Relaxed structures from a DFT study of these cases:
- an O vacancy with added 2 H near the interface of amorphous Al2O3 on amorphous InGaZnO4
- an O vacancy near the interface of amorphous Al2O3 on amorphous InGaZnO4

They can include metastable forms and reference structures, such as a clean host or a free molecule. Learned potentials proposed many of the starting structures, and made any amorphous part.

A periodic cell (Al52Ga20H2In20O157Zn20, charge +3, net moment 1 μB), relaxed in HSE06:
271
Lattice="11 0 0 0 11 0 0 0 25.6374" pbc="T T T"
Ga 8.332 3.667 0.226
O 7.544 9.426 0.217
O 0.261 9.836 0.183
In 2.591 3.886 0.385
Zn 6.88 0.204 0.547
Zn 3.522 0.48 0.586
O 5.67 7.174 0.617
In 9.401 9.011 0.936
Ga 5.796 5.305 0.955
In 3.559 7.421 1.034
O 8.962 5.221 1.112
In 10.916 6.07 1.079
O 1.389 7.629 1.094
O 5.886 3.131 1.155
O 3.917 5.241 1.364
O 9.157 2.562 1.483
Zn 0.067 2.826 1.506
O 2.991 2.14 1.554
O 3.326 9.791 1.587
O 0.439 0.896 1.651
Zn 1.447 9.571 1.754
O 0.905 4.437 2.157
O 5.856 0.215 2.331
O 9.642 7.497 2.453
O 8.886 10.427 2.47
Ga 5.769 2.047 2.58
O 6.382 5.51 2.783
Zn 8.433 5.82 2.926
Ga 10.419 0.26 3.002
O 4.234 7.58 3.047
Ga 2.828 2.01 3.346
Zn 8.943 2.857 3.317
Zn 4.579 4.633 3.258
In 4.278 9.748 3.403
O 0.472 9.72 3.467
O 7.29 1.924 3.714
O 1.021 6.721 3.721
O 4.524 2.722 3.76
Ga 1.305 4.892 3.905
Ga 10.72 7.992 3.864
In 7.368 10.68 3.896
O 3.059 0.396 4.266
O 9.434 4.445 4.294
Zn 2.813 7.125 4.279
In 5.943 7.115 4.27
O 6.017 9.211 4.35
O 10.116 1.432 4.372
O 1.619 2.955 4.362
O 3.155 5.176 4.451
O 7.892 6.826 4.915
O 2.988 8.862 5.084
Zn 1.584 10.189 5.071
O 6.267 4.188 5.264
Ga 6.855 2.446 5.435
Zn 10.794 3.197 5.383
O 10.521 8.143 5.647
O 8.372 10.248 5.685
Zn 4.055 0.811 5.92
O 5.991 0.938 5.877
H 5.567 4.262 5.928
O 0.893 4.891 5.878
In 8.343 5.039 6.004
In 2.752 3.824 6.094
O 4.995 6.766 6.158
O 8.452 2.664 6.33
In 9.744 0.678 6.396
In 8.612 8.222 6.478
O 0.631 10.685 6.636
Zn 0.32 6.6 6.68
In 3.841 8.295 6.906
O 0.006 2.335 7.137
O 4.367 10.362 7.162
H 0.798 1.796 7.251
O 9.438 6.351 7.328
O 4.266 4.041 7.489
In 6.617 10.755 7.536
Zn 5.561 5.637 7.64
O 1.713 7.78 7.574
O 7.277 4.684 7.765
O 7.125 8.734 7.823
Ga 0.81 9.405 7.925
O 8.532 0.569 8.133
In 8.008 2.692 8.465
O 6.112 1.893 8.642
Ga 4.47 2.698 8.742
O 10.177 9.162 8.77
Zn 8.486 5.694 8.985
O 4.206 8.423 8.968
Ga 3.965 10.359 9.008
O 3.447 1.217 9.157
O 2.052 9.888 9.265
O 5.86 6.225 9.446
O 9.252 3.944 9.483
Zn 2.33 7.795 9.601
O 5.8 10.396 9.642
In 6.313 8.262 9.73
O 0.044 1.219 9.78
In 0.082 3.256 9.916
In 9.464 10.956 9.961
Zn 1.8 0.583 10.148
O 1.851 4.134 10.152
O 8.377 7.134 10.291
Ga 10.043 7.994 10.258
O 4.537 3.586 10.403
O 0.603 7.079 10.445
Zn 6.214 1.105 10.547
O 8.121 1.462 10.599
Ga 4.801 5.395 10.661
O 3.315 6.588 10.824
Ga 2.955 3.122 11.345
O 9.767 9.454 11.402
In 1.524 5.696 11.741
O 2.167 1.547 11.76
O 3.36 9.425 11.948
O 10.771 3.604 12.032
O 5.907 8.616 11.966
In 8.917 2.618 12.072
Zn 7.68 6.304 12.068
Ga 4.273 7.665 12.094
O 5.275 1.271 12.213
O 5.518 6.059 12.233
O 8.071 4.497 12.471
O 2.953 4.396 12.614
Zn 4.923 10.415 12.553
O 10.129 1.067 12.966
Ga 0.962 1.293 13.144
Ga 9.796 8.996 13.2
O 8.303 7.803 13.256
Ga 2.234 9.12 13.396
O 3.213 7.325 13.529
O 0.527 8.254 13.459
Zn 4.425 5.001 13.615
O 0.497 5.607 13.571
Ga 5.909 2.039 13.731
Al 10.93 3.982 13.792
Ga 6.702 8.485 13.822
O 7.776 2.168 13.868
O 1.538 10.78 13.961
O 5.875 3.824 14.073
O 6.226 10.236 14.11
Al 7.713 4.106 14.159
O 1.019 2.705 14.291
Al 0.588 6.94 14.683
O 9.496 9.901 14.735
O 9.466 3.88 14.815
In 9.307 0.991 14.941
O 7.443 5.619 15.089
O 3.126 9.244 15.107
O 5.738 7.653 15.245
O 5.284 1.465 15.395
O 4.146 5.747 15.441
Al 3.622 7.527 15.371
O 1.954 6.746 15.717
O 10.196 7.213 15.686
Al 1.989 10.459 15.708
Al 6.15 10.955 15.725
O 3.077 3.445 15.839
Al 5.835 5.752 15.933
Al 1.398 2.575 16.083
Al 8.617 6.507 16.122
Al 2.464 5.072 16.157
Al 9.862 8.949 16.232
O 7.786 0.301 16.272
O 2.251 1.053 16.287
O 10.554 1.903 16.408
Al 4.59 2.798 16.437
O 0.698 4.289 16.378
O 8.184 8.252 16.407
O 0.526 9.648 16.376
Al 9.868 3.604 16.668
O 5.755 4.124 16.81
O 5.517 9.768 16.832
Al 6.522 8.261 16.972
O 8.081 2.784 17.205
O 8.905 5.125 17.212
O 3.923 7.697 17.305
O 6.645 6.44 17.408
Al 7.295 4.272 17.649
O 2.738 10.204 17.668
Al 7.882 1.159 17.81
O 4.291 1.958 17.937
O 2.585 5.24 17.906
Al 4.182 9.329 17.874
Al 2.639 1.085 18.139
O 1.528 2.551 18.097
Al 1.013 9.586 18.081
Al 2.741 6.897 18.38
O 10.148 9.072 18.431
O 10.283 3.486 18.515
Al 1.121 4.323 18.508
O 1.374 7.963 18.594
O 6.468 0.548 18.666
O 9.331 0.801 18.733
Al 10.891 1.794 18.696
O 6.736 8.518 18.748
O 0.848 0.181 18.838
O 0.094 5.751 18.833
Al 9.453 5.041 19.202
Al 7.202 6.8 19.167
O 7.455 4.734 19.339
O 8.937 6.834 19.331
Al 10.687 7.421 19.252
Al 5.099 1.515 19.476
O 4.548 9.353 19.644
Al 9.48 10.274 19.602
Al 6.377 9.984 19.806
O 3.345 0.876 19.877
O 3.477 6.757 19.97
O 1.849 4.258 20.292
O 5.973 2.807 20.441
O 5.964 6.397 20.379
O 0.433 1.876 20.471
O 8.005 10.179 20.49
Al 0.957 0.16 20.707
Al 4.857 7.77 20.75
Al 6.152 4.622 20.768
O 2.067 9.735 20.831
O 5.58 0.359 20.899
O 9.772 4.692 20.919
Al 3.74 10.457 20.931
Al 2.944 5.453 21.025
O 0.108 7.443 20.976
O 10.447 10.285 21.034
Al 1.313 3.005 21.413
O 6.201 8.802 21.472
O 4.373 4.56 21.625
Al 1.673 8.132 21.732
Al 6.605 1.671 21.769
Al 0.072 5.744 21.771
O 3.616 8.241 22.005
O 1.834 6.262 22.136
Al 7.618 9.611 22.111
O 8.265 2.321 22.197
O 7.192 4.819 22.282
Al 8.879 4.16 22.351
O 0.972 0.405 22.52
O 2.68 2.426 22.471
O 0.456 3.962 22.588
O 3.858 10.917 22.726
Al 10.61 10.166 22.824
Al 4.146 3.323 22.864
O 7.054 0.103 23.017
O 9.064 9.028 22.966
O 5.604 2.342 23.104
O 9.799 5.88 23.068
O 0.768 8.793 23.244
Al 2.447 0.817 23.254
O 5.056 6.452 23.635
Al 4.151 7.907 23.614
Al 6.594 5.736 23.662
Al 9.288 7.407 23.703
Al 5.362 10.832 23.656
Al 8.655 1.614 23.787
O 9.974 0.46 24.148
O 9.32 3.483 24.161
O 7.599 7.124 24.185
O 5.357 9.134 24.218
Al 0.101 3.876 24.26
O 4.087 3.461 24.641
O 2.841 7.994 24.764
O 2.132 0.445 24.906
Al 5.718 2.6 24.987
Al 1.049 8.326 24.958
O 7.498 1.916 25.127
O 6.712 4.575 25.063
Al 6.535 8.188 25.134
O 5.185 0.773 25.187
O 0.617 2.508 25.245
O 1.007 5.062 25.192
O 10.274 7.583 25.182
Al 0.426 0.673 25.404

A periodic cell (Al52Ga20H2In20O157Zn20, charge +2), relaxed in HSE06:
271
Lattice="11 0 0 0 11 0 0 0 25.6374" pbc="T T T"
O 7.55 9.424 0.247
O 0.262 9.854 0.188
Ga 8.317 3.72 0.251
In 2.594 3.905 0.427
Zn 6.895 0.216 0.555
Zn 3.529 0.526 0.623
O 5.708 7.145 0.692
In 3.558 7.414 1.034
In 9.412 9.019 0.97
Ga 5.688 5.244 1.094
In 10.933 6.082 1.124
O 1.38 7.657 1.105
O 5.852 3.153 1.191
O 8.963 5.254 1.153
O 3.832 5.322 1.269
O 9.161 2.592 1.478
Zn 0.076 2.837 1.525
O 3.007 2.163 1.622
O 3.336 9.808 1.569
O 0.438 0.908 1.664
Zn 1.462 9.59 1.757
O 0.911 4.435 2.194
O 5.881 0.245 2.322
O 9.696 7.511 2.488
O 8.902 10.455 2.487
Ga 5.773 2.065 2.612
O 6.36 5.474 2.894
Ga 10.445 0.259 3.027
Zn 8.442 5.838 2.968
O 4.228 7.61 3.057
Zn 8.94 2.893 3.305
Ga 2.855 2.033 3.419
In 4.24 9.748 3.405
O 0.51 9.733 3.492
O 7.318 1.955 3.743
O 1.099 6.701 3.742
O 4.579 2.613 3.891
Ga 1.384 4.858 3.938
Ga 10.807 7.983 3.885
In 7.35 10.724 3.896
Zn 4.981 4.519 4.089
In 5.975 7.199 4.226
O 3.071 0.363 4.255
O 9.409 4.448 4.313
Zn 2.902 7.054 4.345
O 5.995 9.266 4.349
O 10.171 1.432 4.416
O 1.616 2.948 4.424
O 3.194 5.101 4.618
O 7.925 6.864 4.882
O 2.978 8.833 5.133
Zn 1.624 10.215 5.111
Ga 6.93 2.474 5.502
Zn 10.714 3.205 5.458
O 6.361 4.187 5.463
O 8.414 10.157 5.606
O 10.571 8.166 5.668
Zn 4.167 0.808 5.905
O 6.133 0.889 5.862
O 0.807 4.905 5.866
In 8.286 5.064 5.994
O 5.048 6.759 6.103
In 9.698 0.571 6.337
In 2.551 3.749 6.297
O 8.646 2.575 6.369
H 3.196 1.958 6.533
In 8.636 8.199 6.469
Zn 0.322 6.611 6.679
O 0.626 10.77 6.676
In 3.9 8.253 6.918
O 4.427 10.327 7.171
O 0.669 2.656 7.305
O 9.429 6.332 7.325
H 0.948 1.727 7.354
Zn 5.561 5.343 7.416
O 1.71 7.772 7.581
In 6.61 10.729 7.569
O 4.055 4.054 7.665
O 7.364 4.576 7.842
O 7.143 8.719 7.796
Ga 0.809 9.405 7.918
O 8.571 0.521 8.117
In 8.026 2.637 8.505
O 6.102 1.856 8.605
O 10.166 9.13 8.736
Ga 4.446 2.652 8.776
Zn 8.544 5.614 8.999
O 4.198 8.406 8.988
Ga 3.985 10.325 9.017
O 3.485 1.15 9.266
O 5.774 6.167 9.264
O 2.045 9.841 9.264
In 0.259 3.152 9.509
O 9.364 3.845 9.528
Zn 2.293 7.739 9.588
O 0.087 1.13 9.72
In 6.3 8.166 9.656
O 5.841 10.348 9.653
In 9.47 10.929 9.967
O 1.942 4.03 10.079
Zn 1.824 0.484 10.233
O 8.341 7.094 10.249
Ga 10.015 7.948 10.21
O 4.599 3.532 10.441
O 0.54 6.982 10.395
Zn 6.224 1.077 10.543
Ga 4.755 5.378 10.532
O 8.138 1.473 10.564
O 3.25 6.537 10.811
Ga 3.004 3.063 11.353
O 9.773 9.408 11.368
In 1.39 5.511 11.659
O 2.212 1.495 11.792
In 9.058 2.738 11.906
O 3.339 9.422 11.923
O 10.918 3.698 11.997
Zn 7.615 6.312 12.034
Ga 4.242 7.631 12.041
O 5.882 8.585 11.959
O 5.505 6.032 12.116
O 5.285 1.25 12.204
O 8.14 4.536 12.426
Zn 4.922 10.394 12.523
O 2.929 4.359 12.599
O 10.161 1.141 12.888
Ga 0.988 1.294 13.15
O 8.288 7.797 13.229
Ga 9.799 8.956 13.165
Ga 2.25 9.114 13.4
Zn 4.421 5.004 13.548
O 3.268 7.347 13.54
O 0.539 8.254 13.454
O 0.542 5.606 13.601
Ga 5.952 2.055 13.691
O 7.816 2.198 13.77
Al 10.973 3.984 13.793
Ga 6.682 8.481 13.789
O 5.905 3.849 14.014
O 1.524 10.768 13.974
Al 7.756 4.106 14.1
O 6.226 10.231 14.093
O 1.042 2.697 14.304
Al 0.618 6.944 14.679
O 9.504 9.929 14.662
O 9.492 3.874 14.797
In 9.305 1.037 14.862
O 7.471 5.615 15.058
O 3.121 9.243 15.123
O 5.752 7.649 15.238
O 5.321 1.483 15.366
O 4.164 5.733 15.412
Al 3.65 7.525 15.364
O 10.199 7.228 15.65
O 1.977 6.751 15.727
Al 1.978 10.453 15.719
Al 6.165 10.96 15.701
O 3.088 3.436 15.848
Al 5.858 5.734 15.893
Al 1.405 2.568 16.092
Al 2.488 5.069 16.149
Al 8.626 6.51 16.111
Al 9.855 8.969 16.144
O 7.809 0.312 16.236
O 2.258 1.046 16.296
O 10.553 1.9 16.38
Al 4.608 2.788 16.426
O 0.713 4.286 16.393
O 8.198 8.269 16.391
O 0.498 9.662 16.391
Al 9.877 3.596 16.659
O 5.775 4.117 16.787
O 5.527 9.776 16.818
Al 6.529 8.26 16.956
O 8.096 2.784 17.2
O 8.922 5.124 17.197
O 3.952 7.693 17.303
O 6.676 6.433 17.378
Al 7.31 4.274 17.637
O 2.731 10.192 17.672
Al 7.908 1.151 17.788
O 4.311 1.945 17.927
O 2.601 5.239 17.903
Al 4.189 9.332 17.864
Al 2.647 1.078 18.145
O 1.534 2.546 18.105
Al 0.995 9.583 18.099
Al 2.756 6.898 18.372
O 10.289 3.482 18.515
Al 1.13 4.326 18.499
O 10.173 9.076 18.506
O 1.385 7.957 18.585
O 6.494 0.545 18.657
O 9.344 0.799 18.739
Al 10.902 1.796 18.722
O 6.741 8.511 18.735
O 0.101 5.75 18.84
O 0.863 0.186 18.859
Al 9.461 5.037 19.206
Al 7.208 6.791 19.156
O 7.461 4.732 19.331
O 8.941 6.827 19.328
Al 10.694 7.423 19.261
Al 5.122 1.514 19.471
O 4.554 9.354 19.639
Al 9.486 10.282 19.633
Al 6.386 9.979 19.802
O 3.359 0.88 19.874
O 3.479 6.759 19.97
O 1.851 4.263 20.295
O 5.965 6.393 20.366
O 0.439 1.882 20.492
O 5.983 2.806 20.451
O 8.004 10.175 20.504
Al 0.965 0.165 20.733
Al 6.153 4.623 20.783
Al 4.858 7.767 20.751
O 2.078 9.742 20.848
O 5.584 0.358 20.887
O 9.772 4.695 20.928
Al 3.757 10.467 20.935
Al 2.945 5.459 21.029
O 0.116 7.447 20.984
O 10.445 10.313 21.068
Al 1.317 3.018 21.428
O 6.201 8.794 21.468
O 4.372 4.565 21.632
Al 6.602 1.665 21.796
Al 0.071 5.754 21.784
Al 1.676 8.14 21.75
O 3.624 8.234 22.015
O 1.836 6.265 22.144
Al 7.605 9.612 22.126
O 8.265 2.332 22.224
O 7.183 4.836 22.307
Al 8.872 4.185 22.367
O 0.986 0.407 22.546
O 2.686 2.43 22.471
O 0.461 3.974 22.605
O 3.87 10.92 22.738
Al 4.146 3.334 22.882
Al 10.605 10.181 22.852
O 7.018 0.095 23.018
O 9.054 9.037 22.985
O 5.614 2.372 23.114
O 9.791 5.897 23.07
Al 2.462 0.827 23.274
O 0.76 8.798 23.255
Al 4.151 7.899 23.631
Al 6.58 5.724 23.72
O 5.044 6.44 23.66
Al 9.276 7.415 23.729
Al 5.356 10.81 23.697
Al 8.681 1.669 23.826
O 9.976 0.484 24.163
O 9.318 3.511 24.182
O 7.592 7.117 24.215
Al 0.104 3.891 24.281
O 5.363 9.113 24.255
O 4.068 3.435 24.657
O 2.831 8.01 24.765
O 2.146 0.473 24.929
Al 5.721 2.623 25.003
Al 1.043 8.334 24.974
O 7.498 1.929 25.147
O 6.689 4.564 25.113
O 5.189 0.785 25.201
O 0.985 5.075 25.221
O 10.268 7.595 25.201
Al 6.537 8.166 25.195
O 0.613 2.518 25.259
Al 0.433 0.688 25.42

A periodic cell (Al52Ga20H2In20O157Zn20, charge +2), relaxed in HSE06:
271
Lattice="11 0 0 0 11 0 0 0 25.6374" pbc="T T T"
O 7.564 9.429 0.241
O 0.269 9.855 0.196
Ga 8.32 3.711 0.26
In 2.602 3.915 0.422
Zn 6.899 0.213 0.559
Zn 3.533 0.514 0.609
O 5.713 7.161 0.671
In 3.575 7.428 1.032
In 9.42 9.023 0.976
O 8.979 5.249 1.148
Ga 5.708 5.266 1.065
In 10.938 6.083 1.095
O 1.391 7.653 1.105
O 5.864 3.149 1.19
O 3.853 5.329 1.266
O 9.149 2.595 1.508
Zn 0.062 2.839 1.525
O 3.024 2.16 1.597
O 3.345 9.809 1.577
O 0.441 0.912 1.671
Zn 1.471 9.588 1.762
O 0.929 4.438 2.163
O 5.889 0.23 2.332
O 9.706 7.503 2.484
O 8.909 10.447 2.505
Ga 5.784 2.051 2.605
O 6.401 5.503 2.856
Ga 10.45 0.26 3.038
Zn 8.464 5.842 2.965
O 4.271 7.626 3.05
Zn 8.948 2.877 3.349
Ga 2.869 2.018 3.386
In 4.277 9.765 3.406
O 0.509 9.721 3.487
O 7.306 1.954 3.756
O 1.111 6.694 3.76
O 4.583 2.625 3.877
Ga 1.413 4.865 3.896
Ga 10.808 7.973 3.885
In 7.377 10.733 3.932
Zn 5.041 4.533 3.974
O 3.068 0.367 4.251
O 9.477 4.439 4.336
Zn 2.921 7.083 4.313
In 5.996 7.206 4.257
O 10.177 1.446 4.413
O 1.655 2.969 4.388
O 6.02 9.274 4.376
O 3.251 5.124 4.513
O 7.941 6.852 4.897
O 2.999 8.84 5.12
Zn 1.62 10.191 5.103
Zn 10.813 3.213 5.41
O 6.339 4.22 5.434
Ga 6.848 2.486 5.503
O 10.582 8.133 5.667
O 8.432 10.21 5.665
Zn 4.102 0.798 5.934
O 6.057 0.899 5.868
O 0.932 4.872 5.913
In 8.301 5.03 5.997
O 5.021 6.759 6.108
In 2.759 3.835 6.163
In 9.726 0.669 6.394
O 8.521 2.584 6.37
H 3.079 1.985 6.522
In 8.667 8.208 6.489
Zn 0.347 6.577 6.687
O 0.633 10.723 6.66
In 3.878 8.253 6.928
H 0.862 1.664 7.239
O 4.4 10.326 7.18
O 0.225 2.397 7.252
O 9.459 6.308 7.324
Zn 5.587 5.382 7.433
In 6.618 10.722 7.543
O 1.719 7.761 7.581
O 4.111 4.051 7.663
O 7.364 4.602 7.849
O 7.135 8.704 7.782
Ga 0.804 9.39 7.919
O 8.552 0.529 8.146
In 7.992 2.645 8.504
O 6.083 1.849 8.622
O 10.152 9.111 8.726
Ga 4.435 2.645 8.794
Zn 8.57 5.61 9.001
O 4.195 8.403 8.997
Ga 3.982 10.32 9.025
O 3.46 1.144 9.264
O 5.76 6.169 9.283
O 2.036 9.82 9.273
In 0.223 3.079 9.444
O 9.35 3.827 9.539
Zn 2.283 7.733 9.595
O 5.845 10.342 9.641
In 6.296 8.167 9.654
O 0.087 1.088 9.821
O 1.896 3.974 10.032
In 9.442 10.92 9.979
O 8.329 7.088 10.247
Ga 10.002 7.942 10.207
Zn 1.829 0.434 10.286
O 4.568 3.534 10.445
O 0.52 6.967 10.386
Zn 6.224 1.061 10.55
Ga 4.733 5.377 10.541
O 8.126 1.471 10.586
O 3.224 6.527 10.813
Ga 2.966 3.052 11.337
O 9.757 9.396 11.37
In 1.337 5.478 11.639
O 2.224 1.477 11.821
In 9.059 2.744 11.905
O 3.321 9.425 11.921
O 10.913 3.704 12.017
Zn 7.596 6.308 12.033
Ga 4.222 7.626 12.039
O 5.864 8.582 11.962
O 5.482 6.029 12.125
O 5.279 1.241 12.205
O 8.129 4.535 12.429
Zn 4.906 10.39 12.531
O 2.899 4.36 12.57
O 10.151 1.148 12.904
Ga 0.977 1.295 13.159
O 8.273 7.792 13.23
Ga 9.785 8.95 13.169
Ga 2.238 9.114 13.403
Zn 4.389 4.99 13.544
O 3.255 7.355 13.544
O 0.527 8.254 13.454
O 0.538 5.606 13.608
Ga 5.941 2.053 13.69
O 7.804 2.201 13.778
Al 10.967 3.987 13.812
Ga 6.666 8.477 13.787
O 5.886 3.848 14.01
O 1.509 10.765 13.98
Al 7.742 4.102 14.101
O 6.215 10.227 14.096
O 1.035 2.696 14.313
Al 0.614 6.947 14.679
O 9.492 9.927 14.665
O 9.481 3.874 14.806
In 9.295 1.038 14.868
O 7.46 5.61 15.06
O 3.115 9.246 15.126
O 5.742 7.646 15.241
O 5.311 1.481 15.366
O 4.151 5.732 15.407
Al 3.642 7.527 15.365
O 10.192 7.228 15.649
O 1.969 6.756 15.734
Al 1.97 10.454 15.721
Al 6.157 10.959 15.703
O 3.081 3.437 15.85
Al 5.845 5.732 15.89
Al 1.399 2.568 16.098
Al 8.62 6.507 16.106
Al 9.847 8.967 16.145
O 7.8 0.314 16.239
Al 2.479 5.071 16.15
O 2.252 1.046 16.299
O 10.546 1.899 16.391
Al 4.6 2.787 16.426
O 0.706 4.287 16.394
O 8.19 8.264 16.393
O 0.491 9.66 16.392
Al 9.867 3.597 16.663
O 5.765 4.116 16.785
O 5.522 9.774 16.82
Al 6.52 8.255 16.956
O 8.087 2.787 17.204
O 8.916 5.127 17.2
O 3.946 7.693 17.305
O 6.664 6.428 17.38
Al 7.301 4.28 17.635
O 2.726 10.192 17.675
Al 7.9 1.154 17.791
O 4.305 1.945 17.929
O 2.595 5.239 17.904
Al 4.184 9.332 17.865
Al 2.641 1.077 18.147
O 1.53 2.548 18.105
Al 0.989 9.582 18.1
Al 2.751 6.898 18.373
O 10.284 3.484 18.517
Al 1.124 4.327 18.5
O 10.168 9.075 18.507
O 1.381 7.957 18.59
O 6.487 0.545 18.658
O 9.337 0.801 18.74
Al 10.895 1.796 18.715
O 6.734 8.509 18.735
O 0.096 5.751 18.843
O 0.856 0.186 18.857
Al 9.455 5.039 19.206
Al 7.203 6.791 19.156
O 7.456 4.733 19.331
O 8.936 6.828 19.331
Al 10.688 7.424 19.264
Al 5.117 1.514 19.473
O 4.55 9.354 19.64
Al 9.484 10.284 19.631
Al 6.382 9.979 19.8
O 3.354 0.88 19.877
O 3.477 6.759 19.97
O 1.85 4.263 20.296
O 5.963 6.393 20.369
O 0.436 1.883 20.488
O 5.983 2.805 20.451
O 8.002 10.174 20.5
Al 0.962 0.167 20.729
Al 4.857 7.768 20.749
Al 6.154 4.623 20.782
O 2.073 9.742 20.848
O 5.582 0.357 20.89
O 9.768 4.698 20.928
Al 3.753 10.465 20.936
Al 2.945 5.458 21.029
O 0.111 7.449 20.987
O 10.441 10.316 21.067
Al 1.317 3.015 21.425
O 6.2 8.795 21.468
O 4.373 4.564 21.631
Al 1.675 8.14 21.749
Al 6.606 1.665 21.791
Al 0.071 5.753 21.782
O 3.623 8.238 22.013
O 1.835 6.265 22.142
Al 7.607 9.611 22.122
O 8.268 2.332 22.223
O 7.185 4.833 22.306
Al 8.874 4.182 22.368
O 0.983 0.412 22.542
O 2.686 2.432 22.473
O 0.454 3.968 22.601
O 3.869 10.921 22.738
Al 4.149 3.331 22.88
Al 10.606 10.184 22.85
O 7.028 0.098 23.014
O 9.057 9.038 22.982
O 5.615 2.363 23.115
O 9.796 5.896 23.074
Al 2.46 0.828 23.271
O 0.762 8.803 23.256
Al 4.158 7.907 23.627
Al 6.585 5.729 23.712
O 5.049 6.446 23.652
Al 9.284 7.418 23.725
Al 5.361 10.82 23.688
Al 8.682 1.666 23.824
O 9.978 0.482 24.166
O 9.319 3.508 24.185
O 7.599 7.121 24.207
O 5.372 9.122 24.244
Al 0.105 3.887 24.277
O 4.076 3.438 24.655
O 2.841 8.023 24.765
O 2.143 0.471 24.925
Al 5.723 2.619 25.005
Al 1.052 8.342 24.974
O 7.503 1.928 25.15
O 6.696 4.571 25.111
O 5.196 0.782 25.201
O 0.998 5.076 25.201
O 10.274 7.601 25.199
Al 6.549 8.179 25.181
O 0.608 2.518 25.263
Al 0.435 0.689 25.425
